Relaxed surfaces of V4O7 (P-1)

Miller indices refer to the conventional cell with roughly a = 5.5 Å, b = 6.8 Å, c = 7.0 Å, alpha = 64.0°, beta = 70.7°, gamma = 75.5°. A slab's termination, or an adsorbate's site, needn't be the most stable one. Unless it was free, the lattice is the bulk crystal's, which may come from another functional.

A (120) slab (42 O and 24 V atoms, net moment 36 μB), relaxed in r2SCAN+U:
66
Lattice="6.9662 0 0 0.4381 11.5991 0 0 0 22.7624" pbc="T T F"
O 5.911 0.643 6.202
O 0.523 9.54 6.3
O 5.604 5.173 6.359
O 1.17 6.788 6.656
O 2.385 4.176 6.807
O 7.052 2.972 6.895
O 1.446 0.457 7.017
V 0.475 4.926 6.99
O 3.659 1.635 7.117
V 7.145 10.952 7.143
V 4.108 4.935 7.235
V 5.483 2.032 7.268
V 1.864 2.315 7.361
V 1.169 8.187 7.543
V 3.568 11.301 7.547
O 2.846 9.289 7.57
V 4.577 8.365 7.73
O 5.29 10.296 7.739
O 3.865 6.598 7.969
O 4.821 3.705 8.351
O 6.377 7.908 8.402
O 5.991 1.155 8.779
O 0.479 5.105 8.82
O 0.723 10.096 8.89
O 1.793 2.467 9.08
O 1.772 7.61 9.407
O 3.191 11.385 9.363
O 4.212 8.654 9.652
V 2.442 9.583 9.675
V 5.993 9.598 9.66
O 3.034 4.931 10.006
V 7.005 6.715 9.962
V 3.539 6.756 9.99
V 1.331 4.091 10.214
O 5.28 5.967 10.219
V 4.797 4.059 10.269
V 2.38 1.211 10.509
V 5.937 1.238 10.543
O 4.141 2.141 10.56
O 6.581 3.143 10.799
O 5.639 11.065 10.803
O 6.586 8.359 11.101
O 0.648 0.729 11.261
O 0.854 5.691 11.391
O 2.263 9.844 11.551
O 1.979 2.898 11.792
O 3.471 7.151 11.786
O 4.484 4.205 12.251
O 3.095 0.516 12.458
V 3.767 2.439 12.47
O 5.525 1.52 12.593
V 5.242 11.115 12.632
V 0.249 2.614 12.658
V 6.486 8.492 12.817
V 4.263 5.904 12.948
V 2.852 8.816 12.918
O 4.686 9.183 13.03
V 1.68 11.372 13.008
V 0.927 5.889 13.198
O 6.9 10.343 13.192
O 1.283 7.831 13.276
O 6.005 6.655 13.413
O 0.215 4.044 13.518
O 0.877 1.237 13.81
O 2.574 5.641 13.784
O 2.444 10.156 14.062

A (120) slab with CH3 added as an adsorbate (1 C, 3 H, 42 O and 24 V atoms, net moment 37 μB), relaxed in r2SCAN+U with the first 21 atoms held:
70
Lattice="6.9662 0 0 0.4381 11.5991 0 0 0 22.7624" pbc="T T F"
O 5.911 0.643 6.202
O 0.523 9.54 6.3
O 5.604 5.173 6.359
O 1.17 6.788 6.656
O 2.385 4.176 6.807
O 7.052 2.972 6.895
O 1.446 0.457 7.017
V 0.475 4.926 6.99
O 3.659 1.635 7.117
V 7.145 10.952 7.143
V 4.108 4.935 7.235
V 5.483 2.032 7.268
V 1.864 2.315 7.361
V 1.169 8.187 7.543
V 3.568 11.301 7.547
O 2.846 9.289 7.57
V 4.577 8.365 7.73
O 5.29 10.296 7.739
O 3.865 6.598 7.969
O 4.821 3.705 8.351
O 6.377 7.908 8.402
O 5.999 1.155 8.774
O 0.508 5.15 8.832
O 0.72 10.106 8.889
O 1.801 2.457 9.082
O 1.714 7.626 9.42
O 3.197 11.384 9.366
O 4.206 8.657 9.655
V 2.435 9.593 9.679
V 5.995 9.589 9.658
O 3.061 4.883 10.02
V 6.995 6.685 9.958
V 3.515 6.755 9.973
V 1.36 4.069 10.231
V 4.813 4.046 10.264
O 5.357 6.022 10.265
V 2.404 1.21 10.515
V 5.958 1.231 10.542
O 4.166 2.13 10.565
O 6.589 3.152 10.793
O 5.663 11.062 10.804
O 6.636 8.35 11.095
O 0.665 0.741 11.269
O 0.878 5.675 11.36
O 2.283 9.846 11.565
O 2.004 2.894 11.811
O 3.433 7.134 11.846
O 4.505 4.192 12.236
O 3.122 0.513 12.452
V 3.801 2.436 12.482
O 5.547 1.516 12.607
V 5.268 11.116 12.633
V 0.269 2.599 12.668
V 6.55 8.525 12.818
V 4.386 5.934 12.886
V 2.892 8.798 12.916
O 4.741 9.184 13.02
V 1.728 11.367 13.021
V 0.878 5.903 13.179
O 6.937 10.363 13.203
O 1.337 7.843 13.334
O 6.066 6.696 13.424
O 0.227 4.013 13.548
O 0.915 1.237 13.825
O 2.728 5.519 13.983
O 2.506 10.173 14.068
H 2.635 3.473 14.429
C 2.926 4.437 14.879
H 3.972 4.389 15.199
H 2.305 4.551 15.772

A (120) slab with CH3 added as an adsorbate (1 C, 3 H, 42 O and 24 V atoms, net moment 37 μB), relaxed in r2SCAN+U with the first 21 atoms held:
70
Lattice="6.9662 0 0 0.4381 11.5991 0 0 0 22.7624" pbc="T T F"
O 5.911 0.643 6.202
O 0.523 9.54 6.3
O 5.604 5.173 6.359
O 1.17 6.788 6.656
O 2.385 4.176 6.807
O 7.052 2.972 6.895
O 1.446 0.457 7.017
V 0.475 4.926 6.99
O 3.659 1.635 7.117
V 7.145 10.952 7.143
V 4.108 4.935 7.235
V 5.483 2.032 7.268
V 1.864 2.315 7.361
V 1.169 8.187 7.543
V 3.568 11.301 7.547
O 2.846 9.289 7.57
V 4.577 8.365 7.73
O 5.29 10.296 7.739
O 3.865 6.598 7.969
O 4.821 3.705 8.351
O 6.377 7.908 8.402
O 6 1.146 8.772
O 0.458 5.111 8.819
O 0.727 10.094 8.89
O 1.794 2.464 9.079
O 1.762 7.605 9.405
O 3.189 11.38 9.366
O 4.214 8.65 9.653
V 2.443 9.581 9.684
V 5.999 9.597 9.659
O 3.034 4.929 9.975
V 6.997 6.713 9.968
V 3.514 6.755 9.978
V 1.33 4.089 10.211
V 4.8 4.05 10.265
O 5.274 5.991 10.323
V 2.385 1.213 10.507
V 5.949 1.238 10.539
O 4.151 2.127 10.553
O 6.582 3.146 10.793
O 5.652 11.066 10.802
O 6.625 8.377 11.103
O 0.654 0.738 11.268
O 0.865 5.684 11.363
O 2.267 9.853 11.562
O 1.988 2.906 11.797
O 3.392 7.165 11.782
O 4.489 4.183 12.227
O 3.104 0.516 12.453
V 3.778 2.427 12.47
O 5.531 1.52 12.602
V 5.253 11.123 12.629
V 0.255 2.618 12.662
V 4.387 5.946 12.798
V 6.535 8.537 12.818
V 2.87 8.823 12.926
O 4.716 9.185 13.013
V 1.705 11.387 13.021
V 0.873 5.916 13.179
O 6.917 10.375 13.214
O 1.329 7.853 13.333
O 6.047 6.706 13.394
O 0.223 4.028 13.55
O 0.903 1.254 13.825
O 2.753 5.568 13.943
O 2.485 10.182 14.071
H 2.397 3.622 14.62
C 2.957 4.525 14.894
H 4.023 4.286 14.979
H 2.61 4.836 15.883

A (120) slab with CH3 added as an adsorbate (1 C, 3 H, 42 O and 24 V atoms, net moment 37 μB), relaxed in r2SCAN+U with the first 21 atoms held:
70
Lattice="6.9662 0 0 0.4381 11.5991 0 0 0 22.7624" pbc="T T F"
O 5.911 0.643 6.202
O 0.523 9.54 6.3
O 5.604 5.173 6.359
O 1.17 6.788 6.656
O 2.385 4.176 6.807
O 7.052 2.972 6.895
O 1.446 0.457 7.017
V 0.475 4.926 6.99
O 3.659 1.635 7.117
V 7.145 10.952 7.143
V 4.108 4.935 7.235
V 5.483 2.032 7.268
V 1.864 2.315 7.361
V 1.169 8.187 7.543
V 3.568 11.301 7.547
O 2.846 9.289 7.57
V 4.577 8.365 7.73
O 5.29 10.296 7.739
O 3.865 6.598 7.969
O 4.821 3.705 8.351
O 6.377 7.908 8.402
O 5.998 1.162 8.781
O 0.497 5.139 8.822
O 0.72 10.095 8.891
O 1.788 2.463 9.087
O 1.761 7.615 9.419
O 3.183 11.379 9.372
O 4.227 8.646 9.668
V 2.45 9.573 9.669
V 5.995 9.595 9.663
V 3.552 6.74 9.942
V 7 6.711 9.924
O 3.013 4.886 10.006
V 1.348 4.078 10.207
V 4.796 4.066 10.27
O 5.319 5.92 10.282
V 2.389 1.211 10.528
V 5.961 1.25 10.559
O 4.162 2.145 10.585
O 6.605 3.165 10.83
O 5.66 11.076 10.794
O 6.581 8.331 11.112
O 0.657 0.762 11.318
O 0.877 5.674 11.475
O 2.253 9.784 11.573
O 2.004 2.891 11.818
O 3.501 7.091 11.885
O 4.485 4.185 12.3
O 3.105 0.495 12.436
V 3.774 2.417 12.496
O 5.555 1.525 12.634
V 5.277 11.102 12.625
V 0.272 2.614 12.671
V 6.442 8.467 12.829
V 2.864 8.663 12.896
V 4.196 5.841 12.979
V 1.794 11.157 12.964
O 4.702 9.244 13.104
V 0.867 5.887 13.168
O 6.93 10.331 13.17
O 5.911 6.614 13.389
O 1.18 7.776 13.42
O 0.276 4.022 13.593
O 2.676 5.625 13.858
O 0.934 1.265 13.963
O 2.451 10.229 14.169
H 6.194 0.81 15.076
C 0.253 1.17 15.208
H 0.231 2.157 15.677
H 0.783 0.467 15.853

A (120) slab with CH3 added as an adsorbate (1 C, 3 H, 42 O and 24 V atoms, net moment 37 μB), relaxed in r2SCAN+U with the first 21 atoms held:
70
Lattice="6.9662 0 0 0.4381 11.5991 0 0 0 22.7624" pbc="T T F"
O 5.911 0.643 6.202
O 0.523 9.54 6.3
O 5.604 5.173 6.359
O 1.17 6.788 6.656
O 2.385 4.176 6.807
O 7.052 2.972 6.895
O 1.446 0.457 7.017
V 0.475 4.926 6.99
O 3.659 1.635 7.117
V 7.145 10.952 7.143
V 4.108 4.935 7.235
V 5.483 2.032 7.268
V 1.864 2.315 7.361
V 1.169 8.187 7.543
V 3.568 11.301 7.547
O 2.846 9.289 7.57
V 4.577 8.365 7.73
O 5.29 10.296 7.739
O 3.865 6.598 7.969
O 4.821 3.705 8.351
O 6.377 7.908 8.402
O 5.993 1.155 8.776
O 0.483 5.107 8.821
O 0.723 10.095 8.889
O 1.791 2.471 9.08
O 1.772 7.613 9.413
O 3.191 11.384 9.361
O 4.216 8.656 9.655
V 2.441 9.586 9.686
V 5.992 9.596 9.657
O 3.03 4.922 10.018
V 7.005 6.715 9.964
V 3.547 6.754 9.968
V 1.332 4.093 10.217
O 5.284 5.961 10.219
V 4.796 4.057 10.27
V 2.384 1.213 10.496
V 5.929 1.235 10.545
O 4.144 2.139 10.558
O 6.584 3.147 10.81
O 5.638 11.064 10.794
O 6.574 8.357 11.109
O 0.649 0.724 11.241
O 0.848 5.698 11.409
O 2.272 9.866 11.573
O 1.985 2.891 11.791
O 3.47 7.137 11.792
O 4.476 4.189 12.26
O 3.104 0.495 12.432
V 3.769 2.416 12.469
O 5.536 1.515 12.6
V 5.258 11.111 12.628
V 0.267 2.611 12.662
V 6.464 8.484 12.82
V 2.871 8.708 12.859
V 1.669 11.356 12.932
V 4.238 5.872 12.953
O 4.715 9.238 13.117
V 0.906 5.903 13.212
O 6.945 10.345 13.16
O 5.96 6.639 13.409
O 1.22 7.839 13.359
O 0.227 4.025 13.542
O 0.918 1.212 13.786
O 2.579 5.665 13.806
O 2.483 10.218 14.238
H 1.025 9.324 15.426
C 1.916 9.951 15.507
H 1.647 10.892 15.993
H 2.656 9.431 16.122

A (120) slab with CH3 added as an adsorbate (1 C, 3 H, 42 O and 24 V atoms, net moment 37 μB), relaxed in r2SCAN+U with the first 21 atoms held:
70
Lattice="6.9662 0 0 0.4381 11.5991 0 0 0 22.7624" pbc="T T F"
O 5.911 0.643 6.202
O 0.523 9.54 6.3
O 5.604 5.173 6.359
O 1.17 6.788 6.656
O 2.385 4.176 6.807
O 7.052 2.972 6.895
O 1.446 0.457 7.017
V 0.475 4.926 6.99
O 3.659 1.635 7.117
V 7.145 10.952 7.143
V 4.108 4.935 7.235
V 5.483 2.032 7.268
V 1.864 2.315 7.361
V 1.169 8.187 7.543
V 3.568 11.301 7.547
O 2.846 9.289 7.57
V 4.577 8.365 7.73
O 5.29 10.296 7.739
O 3.865 6.598 7.969
O 4.821 3.705 8.351
O 6.377 7.908 8.402
O 5.992 1.161 8.775
O 0.498 5.13 8.799
O 0.723 10.095 8.89
O 1.776 2.486 9.082
O 1.76 7.609 9.412
O 3.185 11.39 9.361
O 4.215 8.659 9.66
V 2.44 9.589 9.693
V 5.993 9.59 9.656
V 3.545 6.755 9.936
O 3.008 4.895 10.009
V 7.003 6.695 9.964
V 1.331 4.119 10.225
O 5.322 5.928 10.225
V 4.787 4.065 10.272
V 2.375 1.224 10.493
V 5.922 1.244 10.556
O 4.135 2.157 10.563
O 6.582 3.176 10.818
O 5.631 11.067 10.778
O 6.581 8.333 11.097
O 0.649 0.736 11.24
O 0.851 5.697 11.432
O 2.274 9.858 11.587
O 1.979 2.91 11.788
O 3.5 7.122 11.858
O 4.463 4.209 12.282
O 3.105 0.505 12.425
V 3.756 2.429 12.471
O 5.529 1.522 12.599
V 5.263 11.123 12.61
V 0.268 2.615 12.673
V 6.452 8.495 12.815
V 2.859 8.702 12.897
V 1.679 11.353 12.927
V 4.192 5.872 12.978
O 4.71 9.272 13.113
O 6.948 10.351 13.131
V 0.85 5.9 13.217
O 5.896 6.639 13.391
O 1.181 7.844 13.399
O 0.237 4.003 13.588
O 0.921 1.21 13.782
O 2.696 5.672 13.869
O 2.473 10.233 14.256
H 0.965 9.417 15.437
C 1.881 10.006 15.522
H 1.644 10.967 15.986
H 2.59 9.467 16.156

A (120) slab with CH3 added as an adsorbate (1 C, 3 H, 42 O and 24 V atoms, net moment 37 μB), relaxed in r2SCAN+U with the first 21 atoms held:
70
Lattice="6.9662 0 0 0.4381 11.5991 0 0 0 22.7624" pbc="T T F"
O 5.911 0.643 6.202
O 0.523 9.54 6.3
O 5.604 5.173 6.359
O 1.17 6.788 6.656
O 2.385 4.176 6.807
O 7.052 2.972 6.895
O 1.446 0.457 7.017
V 0.475 4.926 6.99
O 3.659 1.635 7.117
V 7.145 10.952 7.143
V 4.108 4.935 7.235
V 5.483 2.032 7.268
V 1.864 2.315 7.361
V 1.169 8.187 7.543
V 3.568 11.301 7.547
O 2.846 9.289 7.57
V 4.577 8.365 7.73
O 5.29 10.296 7.739
O 3.865 6.598 7.969
O 4.821 3.705 8.351
O 6.377 7.908 8.402
O 5.997 1.166 8.776
O 0.527 5.152 8.834
O 0.72 10.102 8.89
O 1.796 2.468 9.08
O 1.719 7.624 9.425
O 3.195 11.386 9.362
O 4.204 8.652 9.657
V 2.434 9.595 9.693
V 5.99 9.588 9.652
V 3.533 6.743 9.945
O 3.066 4.881 10.035
V 6.995 6.687 9.964
V 1.356 4.081 10.242
O 5.376 6.001 10.197
V 4.818 4.049 10.255
V 2.401 1.215 10.501
V 5.938 1.23 10.558
O 4.159 2.147 10.57
O 6.587 3.17 10.816
O 5.637 11.06 10.782
O 6.599 8.33 11.092
O 0.666 0.73 11.243
O 0.879 5.691 11.383
O 2.289 9.859 11.586
O 2.004 2.89 11.808
O 3.521 7.111 11.85
O 4.486 4.209 12.264
O 3.122 0.5 12.434
V 3.785 2.423 12.481
O 5.55 1.513 12.604
V 5.274 11.114 12.617
V 0.285 2.602 12.681
V 6.475 8.49 12.814
V 2.876 8.7 12.89
V 1.694 11.345 12.932
V 4.229 5.87 12.984
O 4.733 9.26 13.109
O 6.963 10.346 13.138
V 0.886 5.9 13.214
O 5.913 6.642 13.389
O 1.212 7.848 13.389
O 0.251 3.993 13.583
O 0.937 1.199 13.792
O 2.742 5.675 13.878
O 2.497 10.225 14.256
H 0.921 9.527 15.427
C 1.907 9.989 15.521
H 1.803 10.94 16.049
H 2.554 9.326 16.101

A (120) slab (42 O and 24 V atoms, net moment 36 μB), relaxed in r2SCAN+U with the first 21 atoms held:
66
Lattice="6.9662 0 0 0.4381 11.5991 0 0 0 22.7624" pbc="T T F"
O 5.911 0.643 6.202
O 0.523 9.54 6.3
O 5.604 5.173 6.359
O 1.17 6.788 6.656
O 2.385 4.176 6.807
O 7.052 2.972 6.895
O 1.446 0.457 7.017
V 0.475 4.926 6.99
O 3.659 1.635 7.117
V 7.145 10.952 7.143
V 4.108 4.935 7.235
V 5.483 2.032 7.268
V 1.864 2.315 7.361
V 1.169 8.187 7.543
V 3.568 11.301 7.547
O 2.846 9.289 7.57
V 4.577 8.365 7.73
O 5.29 10.296 7.739
O 3.865 6.598 7.969
O 4.821 3.705 8.351
O 6.377 7.908 8.402
O 6.035 1.064 8.706
O 0.529 5.157 8.835
O 0.73 10.079 8.889
O 1.795 2.467 9.084
O 1.723 7.623 9.429
O 3.197 11.382 9.37
O 4.209 8.65 9.65
V 6.007 9.572 9.615
V 2.443 9.589 9.678
V 7.003 6.682 9.957
V 3.537 6.751 9.954
O 3.067 4.896 10.052
V 1.351 4.079 10.242
O 5.375 6.013 10.2
V 4.817 4.058 10.256
V 2.389 1.213 10.511
V 5.928 1.242 10.534
O 4.154 2.155 10.583
O 6.582 3.183 10.811
O 5.579 11 10.787
O 6.604 8.346 11.083
O 0.672 0.745 11.283
O 0.878 5.695 11.378
O 2.287 9.821 11.559
O 2.005 2.9 11.814
O 3.546 7.166 11.871
O 4.495 4.236 12.282
O 3.127 0.505 12.454
V 3.774 2.453 12.491
V 5.3 11.144 12.527
O 5.504 1.465 12.663
V 0.268 2.581 12.665
V 6.494 8.528 12.796
V 2.845 8.803 12.94
V 4.221 5.905 12.985
O 4.733 9.339 13.026
V 1.732 11.381 13.003
O 6.946 10.379 13.12
V 0.878 5.895 13.201
O 1.262 7.855 13.292
O 5.933 6.683 13.392
O 0.241 3.998 13.527
O 0.924 1.222 13.832
O 2.719 5.67 13.849
O 2.455 10.163 14.07
